Relaxed crystal structures

SrRhTeO6 (P312), relaxed in r2SCAN:
{"group": "P312", "cell": {"a": 5.209, "c": 5.4}, "sites": [["Sr", "1a", 0, 0, 0], ["Rh", "1d", "1/3", "2/3", 0.5], ["Te", "1f", "2/3", "1/3", 0.5], ["O", "6l", 0.3778, 0.0073, 0.7012]]}

Sr7CoRh8Te8O48 (P1), relaxed in r2SCAN:
{"group": "P1", "cell": {"a": 10.476, "b": 11.626, "c": 10.677, "alpha": 63.08, "beta": 89.6, "gamma": 116.38}, "sites": [["Co", "1a", 0.496, 0.4966, 0.8274], ["Sr", "1a", 0.4997, 0.499, 0.2514], ["Sr", "1a", 0.4993, 1.0051, 0.498], ["Sr", "1a", 0.4969, 0.9904, 0.0049], ["Sr", "1a", 1.0059, 1.005, 0.4987], ["Sr", "1a", 0.9925, 0.9931, 0.0018], ["Sr", "1a", 0.9976, 0.5013, 0.2493], ["Sr", "1a", 0.9981, 0.4962, 0.7506], ["Rh", "1a", 0.1611, 0.3258, 0.0828], ["Rh", "1a", 0.1671, 0.3287, 0.5896], ["Rh", "1a", 0.1614, 0.8268, 0.8326], ["Rh", "1a", 0.1672, 0.8286, 0.3358], ["Rh", "1a", 0.6617, 0.8351, 0.829], ["Rh", "1a", 0.6638, 0.8261, 0.3437], ["Rh", "1a", 0.6642, 0.3357, 0.588], ["Rh", "1a", 0.6638, 0.3302, 0.081], ["Te", "1a", 0.331, 0.1666, 0.1647], ["Te", "1a", 0.3347, 0.1659, 0.678], ["Te", "1a", 0.3327, 0.6655, 0.9164], ["Te", "1a", 0.3368, 0.6659, 0.4238], ["Te", "1a", 0.8291, 0.6649, 0.9106], ["Te", "1a", 0.8366, 0.6689, 0.4195], ["Te", "1a", 0.8358, 0.1708, 0.6595], ["Te", "1a", 0.8301, 0.1648, 0.1655], ["O", "1a", 0.1895, 0.0055, 0.3464], ["O", "1a", 0.4972, 0.1923, 0.2526], ["O", "1a", 0.3144, 0.3118, 0.1933], ["O", "1a", 0.4934, 0.3204, 0.9844], ["O", "1a", 0.3201, 0.0069, 0.1451], ["O", "1a", 0.1851, 0.1831, 0.0543], ["O", "1a", 0.1802, -0.0009, 0.8506], ["O", "1a", 0.494, 0.1777, 0.7677], ["O", "1a", 0.3162, 0.3119, 0.704], ["O", "1a", 0.5005, 0.3112, 0.4993], ["O", "1a", 0.3131, 0.0059, 0.6478], ["O", "1a", 0.1968, 0.192, 0.5557], ["O", "1a", 0.1813, 0.5025, 0.0902], ["O", "1a", 0.4904, 0.6821, 0.0098], ["O", "1a", 0.3125, 0.8102, 0.9434], ["O", "1a", 0.4982, 0.8125, 0.7405], ["O", "1a", 0.3238, 0.5025, 0.8933], ["O", "1a", 0.1931, 0.6886, 0.7983], ["O", "1a", 0.1861, 0.5047, 0.5995], ["O", "1a", 0.5023, 0.6891, 0.5166], ["O", "1a", 0.3182, 0.8128, 0.4481], ["O", "1a", 0.4963, 0.8084, 0.2493], ["O", "1a", 0.3217, 0.5036, 0.4045], ["O", "1a", 0.195, 0.6888, 0.305], ["O", "1a", 0.6885, 0.5054, 0.095], ["O", "1a", 0.9946, 0.6885, 0.0033], ["O", "1a", 0.8112, 0.8095, 0.9386], ["O", "1a", 0.9898, 0.8077, 0.7384], ["O", "1a", 0.8167, 0.5018, 0.8962], ["O", "1a", 0.6728, 0.6699, 0.8093], ["O", "1a", 0.6944, 0.501, 0.6093], ["O", "1a", 1.0043, 0.691, 0.5082], ["O", "1a", 0.8213, 0.8142, 0.4482], ["O", "1a", 0.996, 0.8098, 0.2438], ["O", "1a", 0.8173, 0.5051, 0.4005], ["O", "1a", 0.6887, 0.685, 0.3112], ["O", "1a", 0.6904, 0.0004, 0.8485], ["O", "1a", 0.9973, 0.1883, 0.7577], ["O", "1a", 0.8161, 0.3094, 0.6974], ["O", "1a", 0.999, 0.3133, 0.4897], ["O", "1a", 0.8177, 0.0053, 0.6439], ["O", "1a", 0.6873, 0.1834, 0.5591], ["O", "1a", 0.6883, 0.0067, 0.3489], ["O", "1a", 0.9986, 0.1888, 0.2543], ["O", "1a", 0.8129, 0.3114, 0.1931], ["O", "1a", 0.9908, 0.3064, 0.9913], ["O", "1a", 0.8131, 0.0002, 0.1511], ["O", "1a", 0.6869, 0.1862, 0.052]]}

Sr7NiRh8Te8O48 (P1), relaxed in r2SCAN:
{"group": "P1", "cell": {"a": 10.386, "b": 11.751, "c": 10.72, "alpha": 62.63, "beta": 90.2, "gamma": 116.44}, "sites": [["Ni", "1a", 0.5013, 0.5037, 0.8332], ["Sr", "1a", 0.4991, 0.5, 0.2498], ["Sr", "1a", 0.501, 1.0053, 0.4952], ["Sr", "1a", 0.5006, 0.9969, 0.0027], ["Sr", "1a", 1.0018, 1.0039, 0.4976], ["Sr", "1a", 0.9991, 1.003, -0.0021], ["Sr", "1a", 0.9979, 0.5003, 0.2541], ["Sr", "1a", 0.9997, 0.4987, 0.7468], ["Rh", "1a", 0.1639, 0.3353, 0.0811], ["Rh", "1a", 0.1729, 0.3376, 0.5831], ["Rh", "1a", 0.1686, 0.8327, 0.8327], ["Rh", "1a", 0.166, 0.8404, 0.3291], ["Rh", "1a", 0.6703, 0.8385, 0.8286], ["Rh", "1a", 0.6616, 0.8248, 0.3413], ["Rh", "1a", 0.6615, 0.336, 0.5845], ["Rh", "1a", 0.6734, 0.3377, 0.0777], ["Te", "1a", 0.3348, 0.1716, 0.1604], ["Te", "1a", 0.3286, 0.164, 0.6735], ["Te", "1a", 0.3363, 0.6684, 0.9122], ["Te", "1a", 0.3308, 0.6699, 0.418], ["Te", "1a", 0.8321, 0.6656, 0.9161], ["Te", "1a", 0.834, 0.6656, 0.4236], ["Te", "1a", 0.8339, 0.1716, 0.6644], ["Te", "1a", 0.8292, 0.1597, 0.168], ["O", "1a", 0.1943, 0.0052, 0.3491], ["O", "1a", 0.4978, 0.1895, 0.2504], ["O", "1a", 0.3159, 0.3118, 0.1937], ["O", "1a", 0.4975, 0.3279, 0.9824], ["O", "1a", 0.3183, 0.0131, 0.1383], ["O", "1a", 0.1828, 0.1817, 0.0608], ["O", "1a", 0.183, -0.0002, 0.8522], ["O", "1a", 0.4915, 0.1771, 0.7621], ["O", "1a", 0.3072, 0.3086, 0.7027], ["O", "1a", 0.4949, 0.3094, 0.4966], ["O", "1a", 0.3078, -0.001, 0.6497], ["O", "1a", 0.1901, 0.185, 0.5569], ["O", "1a", 0.1917, 0.5018, 0.0979], ["O", "1a", 0.4957, 0.6863, 0.0067], ["O", "1a", 0.3074, 0.8065, 0.948], ["O", "1a", 0.4957, 0.819, 0.741], ["O", "1a", 0.3273, 0.5056, 0.8934], ["O", "1a", 0.187, 0.6783, 0.8086], ["O", "1a", 0.1879, 0.5074, 0.598], ["O", "1a", 0.4998, 0.6907, 0.5108], ["O", "1a", 0.3176, 0.8167, 0.4425], ["O", "1a", 0.4926, 0.8074, 0.2457], ["O", "1a", 0.3124, 0.5032, 0.3993], ["O", "1a", 0.1881, 0.6879, 0.3056], ["O", "1a", 0.6884, 0.5059, 0.0969], ["O", "1a", 0.9933, 0.6791, 0.0079], ["O", "1a", 0.8097, 0.8093, 0.9443], ["O", "1a", 0.9909, 0.8112, 0.7435], ["O", "1a", 0.812, 0.5024, 0.894], ["O", "1a", 0.678, 0.676, 0.808], ["O", "1a", 0.6887, 0.4971, 0.6088], ["O", "1a", 0.9992, 0.6867, 0.5102], ["O", "1a", 0.8197, 0.8123, 0.4471], ["O", "1a", 0.9978, 0.8113, 0.2438], ["O", "1a", 0.8141, 0.5078, 0.3966], ["O", "1a", 0.687, 0.6856, 0.3104], ["O", "1a", 0.6909, 0.0065, 0.8467], ["O", "1a", 0.9951, 0.1834, 0.7571], ["O", "1a", 0.8157, 0.3126, 0.6949], ["O", "1a", 0.9961, 0.3107, 0.4928], ["O", "1a", 0.8099, 0.0025, 0.6456], ["O", "1a", 0.6894, 0.1884, 0.5542], ["O", "1a", 0.6869, 0.004, 0.3496], ["O", "1a", 0.994, 0.1876, 0.2575], ["O", "1a", 0.8127, 0.3125, 0.1902], ["O", "1a", 0.9986, 0.3088, 0.9924], ["O", "1a", 0.8143, 0.0007, 0.1492], ["O", "1a", 0.6907, 0.185, 0.0528]]}

Sr7PdRh8Te8O48 (C2), relaxed in r2SCAN:
{"group": "C2", "cell": {"a": 14.829, "b": 17.965, "c": 10.445, "beta": 134.53}, "sites": [["Sr", "2a", 0, 0, 0], ["Sr", "2a", 0, 0.4989, 0], ["Sr", "2b", 0, 0.4986, 0.5], ["Sr", "4c", 0.0002, 0.2539, 0.756], ["Sr", "4c", 0.001, 0.7426, 0.7585], ["Pd", "2b", 0, 0.9976, 0.5], ["Rh", "4c", 0.2388, 0.0824, 0.9877], ["Rh", "4c", 0.2412, 0.8354, 0.7411], ["Rh", "4c", 0.2435, 0.081, 0.4899], ["Rh", "4c", 0.2493, 0.83, 0.2513], ["Te", "4c", 0.2349, 0.9147, 0.4857], ["Te", "4c", 0.2358, 0.162, 0.7336], ["Te", "4c", 0.2441, 0.9153, 0.995], ["Te", "4c", 0.2478, 0.6666, 0.7491], ["O", "4c", 0.1315, 0.0888, 0.7176], ["O", "4c", 0.1353, 0.9967, 0.4547], ["O", "4c", 0.1358, 0.906, 0.7269], ["O", "4c", 0.1408, 0.1537, 0.9893], ["O", "4c", 0.141, 0.8387, 0.4772], ["O", "4c", 0.141, 0.9949, 0.9551], ["O", "4c", 0.1418, 0.9062, 0.2364], ["O", "4c", 0.1433, 0.0961, 0.2379], ["O", "4c", 0.1427, 0.2454, 0.7078], ["O", "4c", 0.1461, 0.1609, 0.486], ["O", "4c", 0.1465, 0.6538, 0.4967], ["O", "4c", 0.1466, 0.7458, 0.7162], ["O", "4c", 0.1466, 0.8406, 0.9849], ["O", "4c", 0.1501, 0.7449, 0.2045], ["O", "4c", 0.152, 0.2483, 0.2126], ["O", "4c", 0.1519, 0.3455, 0.4964], ["O", "4c", 0.1516, 0.4073, 0.7502], ["O", "4c", 0.1539, 0.3456, 0.9963], ["O", "4c", 0.154, 0.5912, 0.7473], ["O", "4c", 0.1557, 0.4045, 0.2535], ["O", "4c", 0.1565, 0.4969, 0.4658], ["O", "4c", 0.1558, 0.5922, 0.2467], ["O", "4c", 0.1582, 0.6506, 0.0072], ["O", "4c", 0.159, 0.4966, 0.9781]]}

Sr7NiRh8Te8O48 (P1), relaxed in HSE06:
{"group": "P1", "cell": {"a": 10.34, "b": 11.723, "c": 10.777, "alpha": 62.4, "beta": 90.21, "gamma": 116.39}, "sites": [["Ni", "1a", 0.502, 0.5038, 0.8355], ["Sr", "1a", 0.499, 0.5002, 0.2498], ["Sr", "1a", 0.501, 1.0035, 0.4961], ["Sr", "1a", 0.5009, 0.9994, 0.0013], ["Sr", "1a", 1.0004, 1.002, 0.4985], ["Sr", "1a", 1.001, 1.0052, -0.0034], ["Sr", "1a", 0.998, 0.501, 0.2544], ["Sr", "1a", 1.0006, 0.4998, 0.7454], ["Rh", "1a", 0.1639, 0.3357, 0.0817], ["Rh", "1a", 0.1725, 0.338, 0.5816], ["Rh", "1a", 0.1695, 0.8333, 0.8325], ["Rh", "1a", 0.1656, 0.8407, 0.3288], ["Rh", "1a", 0.6716, 0.8395, 0.8292], ["Rh", "1a", 0.6615, 0.8251, 0.3396], ["Rh", "1a", 0.6611, 0.3362, 0.5835], ["Rh", "1a", 0.6744, 0.3376, 0.0793], ["Te", "1a", 0.335, 0.1717, 0.1615], ["Te", "1a", 0.3282, 0.1643, 0.6718], ["Te", "1a", 0.3367, 0.6688, 0.9129], ["Te", "1a", 0.3308, 0.6704, 0.416], ["Te", "1a", 0.8328, 0.6658, 0.9173], ["Te", "1a", 0.8337, 0.6657, 0.4223], ["Te", "1a", 0.8336, 0.1721, 0.6645], ["Te", "1a", 0.8299, 0.1598, 0.168], ["O", "1a", 0.1941, 0.0051, 0.3479], ["O", "1a", 0.4983, 0.1896, 0.2497], ["O", "1a", 0.3157, 0.3118, 0.193], ["O", "1a", 0.4978, 0.3269, 0.9862], ["O", "1a", 0.3181, 0.0135, 0.1401], ["O", "1a", 0.1845, 0.1836, 0.0615], ["O", "1a", 0.1836, 0.0005, 0.8498], ["O", "1a", 0.4907, 0.1784, 0.7596], ["O", "1a", 0.3059, 0.308, 0.6995], ["O", "1a", 0.4944, 0.3088, 0.4972], ["O", "1a", 0.3068, -0.0013, 0.6506], ["O", "1a", 0.1895, 0.1848, 0.5573], ["O", "1a", 0.1928, 0.502, 0.0971], ["O", "1a", 0.4963, 0.6872, 0.0055], ["O", "1a", 0.3075, 0.8066, 0.9469], ["O", "1a", 0.4965, 0.8183, 0.7433], ["O", "1a", 0.3273, 0.5065, 0.8959], ["O", "1a", 0.1883, 0.679, 0.8099], ["O", "1a", 0.1884, 0.5082, 0.5951], ["O", "1a", 0.4996, 0.6921, 0.5064], ["O", "1a", 0.3171, 0.8167, 0.4402], ["O", "1a", 0.4924, 0.8079, 0.2452], ["O", "1a", 0.3118, 0.5037, 0.3993], ["O", "1a", 0.1877, 0.6887, 0.306], ["O", "1a", 0.6898, 0.506, 0.0969], ["O", "1a", 0.9943, 0.681, 0.0069], ["O", "1a", 0.8097, 0.8094, 0.9437], ["O", "1a", 0.9912, 0.8102, 0.7458], ["O", "1a", 0.8115, 0.5022, 0.8968], ["O", "1a", 0.6799, 0.6768, 0.8109], ["O", "1a", 0.6891, 0.4976, 0.6052], ["O", "1a", 0.9984, 0.6867, 0.5081], ["O", "1a", 0.8184, 0.8112, 0.4456], ["O", "1a", 0.998, 0.8115, 0.2448], ["O", "1a", 0.8137, 0.5081, 0.3968], ["O", "1a", 0.6876, 0.6863, 0.3102], ["O", "1a", 0.6911, 0.007, 0.8456], ["O", "1a", 0.9951, 0.1843, 0.7551], ["O", "1a", 0.8151, 0.3133, 0.693], ["O", "1a", 0.9953, 0.3109, 0.4939], ["O", "1a", 0.8092, 0.0024, 0.6478], ["O", "1a", 0.6884, 0.1875, 0.5565], ["O", "1a", 0.6869, 0.0038, 0.3475], ["O", "1a", 0.9941, 0.1874, 0.2564], ["O", "1a", 0.8131, 0.312, 0.1896], ["O", "1a", 0.9992, 0.3094, 0.9943], ["O", "1a", 0.8154, 0.0015, 0.1498], ["O", "1a", 0.6918, 0.1858, 0.0543]]}

Sr7CoRh8Te8O48 (P1), relaxed in HSE06:
{"group": "P1", "cell": {"a": 10.429, "b": 11.6, "c": 10.746, "alpha": 62.84, "beta": 89.54, "gamma": 116.29}, "sites": [["Co", "1a", 0.4972, 0.4975, 0.8308], ["Sr", "1a", 0.4995, 0.4995, 0.2521], ["Sr", "1a", 0.4994, 1.0026, 0.4999], ["Sr", "1a", 0.4967, 0.9936, 0.0035], ["Sr", "1a", 1.0034, 1.0017, 0.5008], ["Sr", "1a", 0.9955, 0.9965, 0.0002], ["Sr", "1a", 0.9975, 0.5013, 0.2501], ["Sr", "1a", 0.9989, 0.497, 0.7501], ["Rh", "1a", 0.161, 0.3258, 0.0853], ["Rh", "1a", 0.1668, 0.3288, 0.588], ["Rh", "1a", 0.162, 0.8265, 0.8339], ["Rh", "1a", 0.1664, 0.829, 0.3357], ["Rh", "1a", 0.6633, 0.8372, 0.8303], ["Rh", "1a", 0.6633, 0.8267, 0.3415], ["Rh", "1a", 0.6638, 0.3365, 0.586], ["Rh", "1a", 0.6644, 0.3296, 0.0833], ["Te", "1a", 0.3318, 0.1672, 0.1664], ["Te", "1a", 0.3341, 0.1657, 0.6763], ["Te", "1a", 0.3337, 0.6659, 0.9184], ["Te", "1a", 0.3361, 0.6667, 0.4219], ["Te", "1a", 0.8299, 0.6654, 0.9124], ["Te", "1a", 0.8362, 0.6695, 0.4175], ["Te", "1a", 0.836, 0.1723, 0.6588], ["Te", "1a", 0.8308, 0.1652, 0.1658], ["O", "1a", 0.1895, 0.006, 0.3459], ["O", "1a", 0.4982, 0.1928, 0.2527], ["O", "1a", 0.3144, 0.3117, 0.1937], ["O", "1a", 0.4938, 0.3186, 0.9892], ["O", "1a", 0.3195, 0.0078, 0.1472], ["O", "1a", 0.188, 0.1869, 0.0552], ["O", "1a", 0.1813, -0.0009, 0.8492], ["O", "1a", 0.4937, 0.1789, 0.7644], ["O", "1a", 0.3146, 0.3104, 0.701], ["O", "1a", 0.4998, 0.3102, 0.4998], ["O", "1a", 0.3128, 0.0049, 0.6496], ["O", "1a", 0.1959, 0.1914, 0.5563], ["O", "1a", 0.1834, 0.5028, 0.0918], ["O", "1a", 0.4919, 0.6837, 0.0095], ["O", "1a", 0.3135, 0.8108, 0.9429], ["O", "1a", 0.4996, 0.811, 0.7444], ["O", "1a", 0.3231, 0.5033, 0.8975], ["O", "1a", 0.1948, 0.6887, 0.8016], ["O", "1a", 0.1867, 0.5054, 0.597], ["O", "1a", 0.5019, 0.6921, 0.5114], ["O", "1a", 0.3172, 0.8128, 0.4461], ["O", "1a", 0.4956, 0.8094, 0.2487], ["O", "1a", 0.3199, 0.5044, 0.4036], ["O", "1a", 0.1945, 0.6906, 0.3052], ["O", "1a", 0.6892, 0.5056, 0.0949], ["O", "1a", 0.9955, 0.6894, 0.0028], ["O", "1a", 0.8125, 0.8107, 0.9381], ["O", "1a", 0.9908, 0.8071, 0.7416], ["O", "1a", 0.8162, 0.5019, 0.8992], ["O", "1a", 0.6764, 0.673, 0.8116], ["O", "1a", 0.6952, 0.5019, 0.605], ["O", "1a", 1.0031, 0.6915, 0.5056], ["O", "1a", 0.82, 0.8137, 0.4456], ["O", "1a", 0.9961, 0.8111, 0.2443], ["O", "1a", 0.8165, 0.5061, 0.3994], ["O", "1a", 0.6889, 0.6862, 0.3107], ["O", "1a", 0.6917, 0.0018, 0.8474], ["O", "1a", 0.9973, 0.1903, 0.7548], ["O", "1a", 0.8159, 0.311, 0.6943], ["O", "1a", 0.9984, 0.3138, 0.4903], ["O", "1a", 0.8177, 0.0061, 0.646], ["O", "1a", 0.6871, 0.1834, 0.5602], ["O", "1a", 0.6885, 0.007, 0.3467], ["O", "1a", 0.9987, 0.1892, 0.2538], ["O", "1a", 0.8139, 0.3113, 0.1925], ["O", "1a", 0.9922, 0.3079, 0.9939], ["O", "1a", 0.8138, 0.002, 0.1508], ["O", "1a", 0.6881, 0.188, 0.0536]]}

Sr7MnRh8Te8O48 (C2), relaxed in r2SCAN:
{"group": "C2", "cell": {"a": 14.806, "b": 18.032, "c": 10.396, "beta": 134.43}, "sites": [["Sr", "2a", 0, 0, 0], ["Sr", "2a", 0, 0.5002, 0], ["Sr", "2b", 0, 0.0015, 0.5], ["Sr", "4c", 0.0008, 0.2443, 0.757], ["Sr", "4c", 0.0009, 0.7551, 0.7593], ["Mn", "2b", 0, 0.5022, 0.5], ["Rh", "4c", 0.2415, 0.4154, 0.4936], ["Rh", "4c", 0.242, 0.6671, 0.7387], ["Rh", "4c", 0.2432, 0.4184, 0.9951], ["Rh", "4c", 0.2499, 0.1677, 0.7512], ["Te", "4c", 0.2357, 0.3355, 0.7379], ["Te", "4c", 0.238, 0.5839, 0.9845], ["Te", "4c", 0.2394, 0.5811, 0.4909], ["Te", "4c", 0.2491, 0.8336, 0.7494], ["O", "4c", 0.1346, 0.4104, 0.5515], ["O", "4c", 0.1362, 0.5031, 0.8144], ["O", "4c", 0.1359, 0.5875, 0.5436], ["O", "4c", 0.1421, 0.4033, 0.0481], ["O", "4c", 0.1424, 0.5014, 0.3253], ["O", "4c", 0.1427, 0.2526, 0.5766], ["O", "4c", 0.1431, 0.3442, 0.2972], ["O", "4c", 0.143, 0.593, 0.047], ["O", "4c", 0.1433, 0.7514, 0.5804], ["O", "4c", 0.1449, 0.3378, 0.8056], ["O", "4c", 0.1447, 0.6609, 0.8083], ["O", "4c", 0.1471, 0.6579, 0.311], ["O", "4c", 0.148, 0.8447, 0.8008], ["O", "4c", 0.1496, 0.2516, 0.0913], ["O", "4c", 0.1506, 0.1527, 0.8063], ["O", "4c", 0.1509, 0.7528, 0.0968], ["O", "4c", 0.1522, 0.0921, 0.5508], ["O", "4c", 0.1517, 0.9063, 0.5598], ["O", "4c", 0.1541, 0.0933, 0.0564], ["O", "4c", 0.1545, 0.9046, 0.0636], ["O", "4c", 0.1557, 0.0017, 0.3403], ["O", "4c", 0.1555, 0.1524, 0.3094], ["O", "4c", 0.1571, 0.0014, 0.8468], ["O", "4c", 0.1573, 0.8463, 0.3095]]}

Sr7ScRh8Te8O48 (C2), relaxed in r2SCAN:
{"group": "C2", "cell": {"a": 14.761, "b": 18.02, "c": 10.406, "beta": 134.75}, "sites": [["Sr", "2a", 0, 0, 0], ["Sr", "2a", 0, 0.4993, 0], ["Sr", "2b", 0, 0.0017, 0.5], ["Sr", "4c", 0.0001, 0.2411, 0.758], ["Sr", "4c", 0.0002, 0.7581, 0.7604], ["Sc", "2b", 0, 0.503, 0.5], ["Rh", "4c", 0.2372, 0.4164, 0.4899], ["Rh", "4c", 0.2376, 0.6667, 0.7381], ["Rh", "4c", 0.2396, 0.4173, 0.9925], ["Rh", "4c", 0.2494, 0.6674, 0.2497], ["Te", "4c", 0.2339, 0.3354, 0.7368], ["Te", "4c", 0.2356, 0.5839, 0.9834], ["Te", "4c", 0.2373, 0.5815, 0.4906], ["Te", "4c", 0.2498, 0.833, 0.7478], ["O", "4c", 0.129, 0.4124, 0.5504], ["O", "4c", 0.1292, 0.5844, 0.5404], ["O", "4c", 0.1303, 0.5036, 0.8049], ["O", "4c", 0.138, 0.5023, 0.3228], ["O", "4c", 0.1389, 0.4018, 0.0459], ["O", "4c", 0.141, 0.2525, 0.5745], ["O", "4c", 0.1409, 0.3427, 0.2962], ["O", "4c", 0.1411, 0.5925, 0.0466], ["O", "4c", 0.1414, 0.6617, 0.8089], ["O", "4c", 0.1415, 0.7527, 0.5762], ["O", "4c", 0.1426, 0.3363, 0.804], ["O", "4c", 0.1441, 0.6579, 0.3095], ["O", "4c", 0.1485, 0.8464, 0.7996], ["O", "4c", 0.1505, 0.1516, 0.8042], ["O", "4c", 0.1512, 0.25, 0.0925], ["O", "4c", 0.1507, 0.753, 0.0973], ["O", "4c", 0.1531, 0.0915, 0.5497], ["O", "4c", 0.1547, 0.9077, 0.5603], ["O", "4c", 0.1568, 0.0919, 0.0576], ["O", "4c", 0.1569, 0.9049, 0.0655], ["O", "4c", 0.1593, 0.0021, 0.34], ["O", "4c", 0.1599, 0.1525, 0.3128], ["O", "4c", 0.1603, 0.8473, 0.3106], ["O", "4c", 0.1611, 0.0008, 0.8497]]}

NaSr7Rh8Te8O48 (C2), relaxed in r2SCAN:
{"group": "C2", "cell": {"a": 14.951, "b": 17.92, "c": 10.466, "beta": 133.91}, "sites": [["Na", "2a", 0, 0, 0], ["Sr", "2a", 0, 0.5025, 0], ["Sr", "2b", 0, 0.003, 0.5], ["Sr", "2b", 0, 0.5033, 0.5], ["Sr", "4c", 0.001, 0.252, 0.2515], ["Sr", "4c", 0.0007, 0.75, 0.2483], ["Rh", "4c", 0.247, 0.0871, 0.9974], ["Rh", "4c", 0.2485, 0.0832, 0.4934], ["Rh", "4c", 0.249, 0.8369, 0.2478], ["Rh", "4c", 0.2498, 0.337, 0.248], ["Te", "4c", 0.2458, 0.9159, 0.4961], ["Te", "4c", 0.248, 0.1672, 0.7448], ["Te", "4c", 0.2485, 0.9189, 0.9993], ["Te", "4c", 0.2495, 0.6685, 0.7488], ["O", "4c", 0.1462, 0.0969, 0.7361], ["O", "4c", 0.1466, 0.9059, 0.2412], ["O", "4c", 0.1474, 0.9068, 0.7435], ["O", "4c", 0.1478, 0.0952, 0.2432], ["O", "4c", 0.1479, 0.1579, 0.9942], ["O", "4c", 0.1484, 0.2492, 0.2105], ["O", "4c", 0.1484, 0.6592, 0.4977], ["O", "4c", 0.1477, 0.8436, 0.4886], ["O", "4c", 0.1484, 0.9996, 0.9627], ["O", "4c", 0.1489, 0.1591, 0.4943], ["O", "4c", 0.1494, 0.3464, 0.49], ["O", "4c", 0.149, 0.3469, 0.9878], ["O", "4c", 0.1494, 0.4065, 0.2458], ["O", "4c", 0.1493, 0.4083, 0.7446], ["O", "4c", 0.1491, 0.7484, 0.2111], ["O", "4c", 0.149, 0.9975, 0.4645], ["O", "4c", 0.1501, 0.2499, 0.7127], ["O", "4c", 0.1505, 0.4998, 0.462], ["O", "4c", 0.1503, 0.6558, 0.998], ["O", "4c", 0.1499, 0.8447, 0.9895], ["O", "4c", 0.1512, 0.5945, 0.2431], ["O", "4c", 0.152, 0.5946, 0.7422], ["O", "4c", 0.1521, 0.7494, 0.7203], ["O", "4c", 0.1525, 0.4997, 0.9687]]}

Sr7PbRh8Te8O48 (P1), relaxed in r2SCAN:
{"group": "P1", "cell": {"a": 10.41, "b": 11.746, "c": 10.787, "alpha": 62.61, "beta": 90.12, "gamma": 116.36}, "sites": [["Pb", "1a", 0.5036, 0.5021, 0.7534], ["Sr", "1a", 0.5004, 0.5021, 0.2478], ["Sr", "1a", 0.5041, 1.0027, 0.495], ["Sr", "1a", 0.5023, 1.0001, 0.0031], ["Sr", "1a", 0.9971, 1.0012, 0.4988], ["Sr", "1a", 1.0019, 1.0013, -0.0003], ["Sr", "1a", 0.9977, 0.5011, 0.2511], ["Sr", "1a", 1.0019, 0.4978, 0.7514], ["Rh", "1a", 0.1707, 0.3353, 0.0846], ["Rh", "1a", 0.1742, 0.3387, 0.5827], ["Rh", "1a", 0.164, 0.8361, 0.8306], ["Rh", "1a", 0.1643, 0.8373, 0.3317], ["Rh", "1a", 0.6629, 0.8375, 0.8281], ["Rh", "1a", 0.6656, 0.8278, 0.335], ["Rh", "1a", 0.664, 0.3279, 0.5886], ["Rh", "1a", 0.6737, 0.3372, 0.0817], ["Te", "1a", 0.3365, 0.168, 0.1625], ["Te", "1a", 0.3334, 0.1665, 0.6609], ["Te", "1a", 0.3297, 0.6672, 0.9207], ["Te", "1a", 0.332, 0.6712, 0.4148], ["Te", "1a", 0.8312, 0.6684, 0.9192], ["Te", "1a", 0.8336, 0.6632, 0.4241], ["Te", "1a", 0.8399, 0.1704, 0.6653], ["Te", "1a", 0.8336, 0.1635, 0.1662], ["O", "1a", 0.1914, 0.0024, 0.3496], ["O", "1a", 0.4963, 0.1864, 0.256], ["O", "1a", 0.3114, 0.3088, 0.1975], ["O", "1a", 0.4987, 0.317, 0.9915], ["O", "1a", 0.3164, 0.0067, 0.1433], ["O", "1a", 0.1879, 0.1831, 0.0592], ["O", "1a", 0.1913, 0.0013, 0.8488], ["O", "1a", 0.4973, 0.1879, 0.7574], ["O", "1a", 0.3079, 0.3052, 0.7012], ["O", "1a", 0.4956, 0.3164, 0.4927], ["O", "1a", 0.3199, 0.006, 0.6443], ["O", "1a", 0.1868, 0.183, 0.5574], ["O", "1a", 0.1883, 0.5065, 0.1014], ["O", "1a", 0.4946, 0.6828, 0.007], ["O", "1a", 0.32, 0.8182, 0.9391], ["O", "1a", 0.4958, 0.808, 0.7432], ["O", "1a", 0.3065, 0.5, 0.8997], ["O", "1a", 0.1879, 0.6843, 0.8086], ["O", "1a", 0.1944, 0.5095, 0.5987], ["O", "1a", 0.5021, 0.6939, 0.5051], ["O", "1a", 0.3185, 0.8165, 0.4414], ["O", "1a", 0.4933, 0.8074, 0.2432], ["O", "1a", 0.3149, 0.5027, 0.4011], ["O", "1a", 0.1865, 0.6842, 0.3084], ["O", "1a", 0.6883, 0.5073, 0.0985], ["O", "1a", 0.9943, 0.6846, 0.0085], ["O", "1a", 0.8183, 0.8178, 0.938], ["O", "1a", 0.9983, 0.8098, 0.7436], ["O", "1a", 0.8119, 0.5028, 0.8984], ["O", "1a", 0.6907, 0.6875, 0.8036], ["O", "1a", 0.6853, 0.5018, 0.6024], ["O", "1a", 0.9963, 0.6837, 0.5123], ["O", "1a", 0.8192, 0.812, 0.4444], ["O", "1a", 0.9977, 0.8077, 0.2459], ["O", "1a", 0.8148, 0.5037, 0.4016], ["O", "1a", 0.6913, 0.687, 0.3066], ["O", "1a", 0.6892, 0.0012, 0.8481], ["O", "1a", 0.998, 0.1834, 0.7592], ["O", "1a", 0.8154, 0.3074, 0.7001], ["O", "1a", 0.9996, 0.316, 0.4936], ["O", "1a", 0.8152, 0.0096, 0.6414], ["O", "1a", 0.6916, 0.1916, 0.5541], ["O", "1a", 0.6896, 0.0034, 0.3467], ["O", "1a", 0.9951, 0.1849, 0.2587], ["O", "1a", 0.8092, 0.3074, 0.1985], ["O", "1a", 0.9959, 0.3134, 0.9964], ["O", "1a", 0.8164, 0.003, 0.1463], ["O", "1a", 0.6912, 0.1852, 0.0559]]}
